Relaxed structures: Fm-3m CaF2(111) on F-43m GaP(111)B

4 cells of CaF2(111) on 4 of GaP(111)B, with [1-10] along [10-1]; the film is strained by +0.1% and +0.1% in the plane and −0.1% along its normal. The learned potential PET-MAD placed the film on the substrate, for up to three pairs of terminations. DFT then relaxed up to 6 Å on each side of the interface, with the rest of the substrate held and the rest of the film rigid, and the same atoms of each slab alone.

The interface (24 Ca, 48 F, 32 Ga and 32 P atoms), relaxed in r2SCAN+rVV10:
136
Lattice="7.6854 0 0 -3.8427 6.6558 0 0 0 56" pbc="T T F"
Ga 1.921 1.27 6.797
Ga 0.139 4.359 6.794
Ga 3.709 4.362 6.794
P -0.211 2.099 6.897
P 4.053 2.099 6.896
P 1.922 5.79 6.898
P -1.918 5.549 6.965
Ga -0.006 2.216 9.288
Ga 3.852 2.216 9.288
Ga 1.924 5.557 9.29
Ga -1.919 5.549 9.376
P 3.851 0.005 10.114
P 7.681 0.006 10.114
P 1.923 3.329 10.103
P 5.765 3.322 10.114
Ga 0 0 12.458
Ga 3.843 0 12.458
Ga -1.921 3.328 12.458
Ga 1.921 3.328 12.458
P 1.921 1.109 13.242
P 5.764 1.109 13.242
P 0 4.437 13.242
P 3.843 4.437 13.242
Ga 1.921 1.109 15.595
Ga 5.764 1.109 15.595
Ga 0 4.437 15.595
Ga 3.843 4.437 15.595
P 0 2.219 16.38
P 3.843 2.219 16.38
P -1.921 5.546 16.38
P 1.921 5.546 16.38
Ga 0 2.219 18.733
Ga 3.843 2.219 18.733
Ga -1.921 5.546 18.733
Ga 1.921 5.546 18.733
P 0 0 19.517
P 3.843 0 19.517
P -1.921 3.328 19.517
P 1.921 3.328 19.517
Ga 0 0 21.87
Ga 3.843 0 21.87
Ga -1.921 3.328 21.87
Ga 1.921 3.328 21.87
P 1.921 1.109 22.655
P 5.764 1.109 22.655
P 0 4.437 22.655
P 3.843 4.437 22.655
Ga 1.923 1.11 25.01
Ga 5.765 1.083 25.015
Ga 0.025 4.452 25.015
Ga 3.821 4.452 25.015
P -0.009 2.225 25.738
P 3.854 2.225 25.738
P -1.92 5.536 25.738
P 1.923 5.547 25.974
Ga -0.121 2.291 28.06
Ga 3.969 2.292 28.06
Ga -1.919 5.405 28.06
Ga 1.924 5.549 28.467
P 3.742 0.062 28.95
P 1.924 3.211 28.95
P 0.106 0.061 28.951
P -1.918 3.33 29.143
Ga 1.925 1.112 30.012
F 1.93 1.111 31.919
F 5.774 1.067 31.985
F 0.048 4.462 31.984
F 3.814 4.462 31.985
Ca -1.912 3.33 32.538
Ca 1.931 3.412 32.739
Ca 0.08 6.617 32.739
Ca 3.781 6.617 32.74
F 0.059 2.192 33.449
F 3.803 2.192 33.449
F -1.912 5.606 33.449
F 1.931 5.549 33.559
F -1.911 3.33 34.953
F 1.932 3.343 35.052
F 0.021 6.652 35.052
F 3.842 6.652 35.052
Ca 0.003 2.225 35.793
Ca 3.86 2.225 35.793
Ca -1.911 5.54 35.793
Ca 1.932 5.549 35.86
F 1.932 1.112 36.581
F 5.775 1.127 36.594
F -0.003 4.432 36.593
F 3.867 4.432 36.593
F 0.011 2.221 38.154
F 3.854 2.221 38.154
F -1.91 5.549 38.154
F 1.933 5.549 38.154
Ca 1.933 1.112 38.937
Ca 5.775 1.112 38.937
Ca 0.011 4.44 38.937
Ca 3.854 4.44 38.937
F 0.011 0.002 39.719
F 3.854 0.002 39.719
F -1.91 3.33 39.719
F 1.933 3.33 39.719
F 1.933 1.112 41.284
F 5.775 1.112 41.284
F 0.011 4.44 41.284
F 3.854 4.44 41.284
Ca 0.011 0.002 42.066
Ca 3.854 0.002 42.066
Ca -1.91 3.33 42.066
Ca 1.933 3.33 42.066
F 0.011 2.221 42.848
F 3.854 2.221 42.848
F -1.91 5.549 42.848
F 1.933 5.549 42.848
F 0.011 0.001 44.419
F 3.854 0.001 44.419
F -1.91 3.329 44.419
F 1.933 3.329 44.419
Ca 0.007 2.22 45.206
Ca 3.85 2.22 45.206
Ca -1.914 5.548 45.206
Ca 1.929 5.548 45.206
F 1.933 1.111 45.987
F 5.776 1.111 45.987
F 0.012 4.439 45.987
F 3.854 4.439 45.987
F 0.016 2.221 47.53
F 3.859 2.221 47.53
F -1.906 5.549 47.53
F 1.937 5.549 47.53
Ca 1.935 1.11 48.318
Ca 5.777 1.11 48.318
Ca 0.013 4.438 48.318
Ca 3.856 4.438 48.318
F 0.016 0.005 49.124
F 3.858 0.005 49.124
F -1.906 3.333 49.124
F 1.937 3.333 49.124

The strained slab of Fm-3m CaF2(111) alone (24 Ca and 48 F atoms), relaxed in r2SCAN+rVV10:
72
Lattice="7.6854 0 0 -3.8427 6.6558 0 0 0 30.72" pbc="T T F"
F 1.938 1.113 6.76
F 5.781 1.114 6.761
F 0.016 4.441 6.76
F 3.86 4.441 6.761
Ca 0.016 0.004 7.553
Ca 3.858 0.004 7.553
Ca -1.905 3.332 7.553
Ca 1.937 3.332 7.553
F 0.016 2.223 8.34
F 3.859 2.223 8.339
F -1.905 5.551 8.34
F 1.937 5.55 8.339
F 0.015 0.004 9.882
F 3.859 0.004 9.883
F -1.906 3.332 9.882
F 1.937 3.332 9.883
Ca 0.015 2.223 10.668
Ca 3.858 2.223 10.668
Ca -1.906 5.551 10.668
Ca 1.937 5.551 10.668
F 1.936 1.113 11.448
F 5.779 1.113 11.449
F 0.015 4.441 11.449
F 3.858 4.441 11.449
F 0.014 2.222 13.013
F 3.857 2.222 13.013
F -1.907 5.55 13.013
F 1.936 5.55 13.013
Ca 1.936 1.113 13.796
Ca 5.778 1.113 13.796
Ca 0.014 4.441 13.796
Ca 3.857 4.441 13.796
F 0.014 0.004 14.578
F 3.857 0.004 14.578
F -1.907 3.331 14.578
F 1.936 3.331 14.578
F 1.936 1.113 16.143
F 5.778 1.113 16.143
F 0.014 4.441 16.143
F 3.857 4.441 16.143
Ca 0.014 0.004 16.925
Ca 3.857 0.004 16.925
Ca -1.907 3.331 16.925
Ca 1.936 3.331 16.925
F 0.014 2.222 17.708
F 3.857 2.222 17.708
F -1.907 5.55 17.708
F 1.936 5.55 17.708
F 0.014 0.002 19.278
F 3.857 0.002 19.278
F -1.907 3.33 19.278
F 1.936 3.33 19.278
Ca 0.011 2.221 20.065
Ca 3.853 2.221 20.065
Ca -1.911 5.549 20.065
Ca 1.932 5.549 20.065
F 1.936 1.112 20.846
F 5.779 1.112 20.846
F 0.015 4.44 20.846
F 3.857 4.44 20.846
F 0.019 2.222 22.389
F 3.862 2.222 22.389
F -1.903 5.55 22.389
F 1.94 5.55 22.389
Ca 1.938 1.111 23.177
Ca 5.781 1.111 23.177
Ca 0.016 4.439 23.177
Ca 3.859 4.439 23.177
F 0.019 0.006 23.983
F 3.861 0.006 23.983
F -1.903 3.334 23.983
F 1.94 3.334 23.983

The interface (24 Ca, 48 F, 32 Ga and 32 P atoms), relaxed in r2SCAN+rVV10:
136
Lattice="7.6854 0 0 -3.8427 6.6558 0 0 0 57.6" pbc="T T F"
P 3.844 4.443 6.681
Ga 3.846 2.469 8.197
Ga -2.137 5.426 8.203
Ga 2.137 5.429 8.201
P 3.84 0.002 8.667
Ga 0.003 2.227 8.996
P 1.94 3.34 9.29
P 5.75 3.339 9.294
P 3.843 6.647 9.29
Ga 3.841 0.005 11.216
Ga -0.001 0.017 11.627
Ga -1.903 3.321 11.629
Ga 1.908 3.322 11.628
P 1.972 1.081 12.286
P 5.71 1.078 12.286
P 3.844 4.438 12.332
P 0.001 4.501 12.286
Ga 1.921 1.109 14.652
Ga 5.764 1.109 14.652
Ga 0 4.437 14.652
Ga 3.843 4.437 14.652
P 0 2.219 15.436
P 3.843 2.219 15.436
P -1.921 5.546 15.436
P 1.921 5.546 15.436
Ga 0 2.219 17.789
Ga 3.843 2.219 17.789
Ga -1.921 5.546 17.789
Ga 1.921 5.546 17.789
P 0 0 18.574
P 3.843 0 18.574
P -1.921 3.328 18.574
P 1.921 3.328 18.574
Ga 0 0 20.927
Ga 3.843 0 20.927
Ga -1.921 3.328 20.927
Ga 1.921 3.328 20.927
P 1.921 1.109 21.711
P 5.764 1.109 21.711
P 0 4.437 21.711
P 3.843 4.437 21.711
Ga 1.921 1.109 24.064
Ga 5.764 1.109 24.064
Ga 0 4.437 24.064
Ga 3.843 4.437 24.064
P 0 2.219 24.849
P 3.843 2.219 24.849
P -1.921 5.546 24.849
P 1.921 5.546 24.849
Ga -0.004 2.201 27.198
Ga 3.839 2.217 27.223
Ga -1.938 5.552 27.198
Ga 1.93 5.552 27.198
P 3.839 6.653 27.94
P -1.893 3.344 28
P 1.885 3.344 27.998
P -0.004 6.617 27.998
Ga 3.835 0.457 30.3
Ga 2.313 3.094 30.3
Ga 5.358 3.094 30.301
Ga 3.836 6.652 30.271
P 1.848 1.068 31.262
P 5.822 1.068 31.261
P 3.835 4.508 31.261
F 3.829 2.206 33.711
F -0.014 2.255 33.684
F -1.893 5.51 33.682
F 1.863 5.509 33.681
Ca 1.913 1.1 34.472
Ca 5.743 1.1 34.472
Ca -0.015 4.424 34.535
Ca 3.828 4.417 34.471
F 3.827 6.642 35.23
F 1.911 3.313 35.28
F 5.745 3.312 35.28
F -0.015 6.648 35.281
F 1.9 1.092 36.811
F 5.755 1.093 36.811
F -0.016 4.424 36.834
F 3.827 4.431 36.811
Ca 1.909 3.312 37.601
Ca 5.745 3.312 37.601
Ca -0.016 6.646 37.601
Ca 3.827 6.642 37.588
F -0.016 2.204 38.377
F 3.827 2.205 38.375
F -1.938 5.534 38.377
F 1.907 5.534 38.377
F 1.905 3.314 39.938
F 5.748 3.314 39.938
F -0.016 6.642 39.938
F 3.827 6.642 39.938
Ca -0.016 2.205 40.721
Ca 3.827 2.205 40.721
Ca -1.937 5.533 40.721
Ca 1.905 5.533 40.721
F 1.905 1.096 41.503
F 5.748 1.096 41.503
F -0.016 4.423 41.503
F 3.827 4.423 41.503
F -0.016 2.205 43.068
F 3.827 2.205 43.068
F -1.937 5.533 43.068
F 1.905 5.533 43.068
Ca 1.905 1.096 43.85
Ca 5.748 1.096 43.85
Ca -0.016 4.423 43.85
Ca 3.827 4.423 43.85
F 1.905 3.314 44.633
F 5.748 3.314 44.633
F -0.016 6.642 44.633
F 3.827 6.642 44.633
F 1.906 1.094 46.203
F 5.748 1.094 46.203
F -0.016 4.422 46.203
F 3.827 4.422 46.203
Ca 1.902 3.314 46.99
Ca 5.745 3.314 46.99
Ca -0.02 6.641 46.99
Ca 3.823 6.641 46.99
F -0.016 2.204 47.771
F 3.827 2.204 47.771
F -1.937 5.532 47.771
F 1.906 5.532 47.771
F 1.91 3.314 49.314
F 5.753 3.314 49.314
F -0.011 6.642 49.314
F 3.831 6.642 49.314
Ca -0.014 2.203 50.102
Ca 3.829 2.203 50.102
Ca -1.935 5.531 50.102
Ca 1.908 5.531 50.102
F 1.91 1.098 50.908
F 5.753 1.098 50.908
F -0.012 4.426 50.908
F 3.831 4.426 50.908
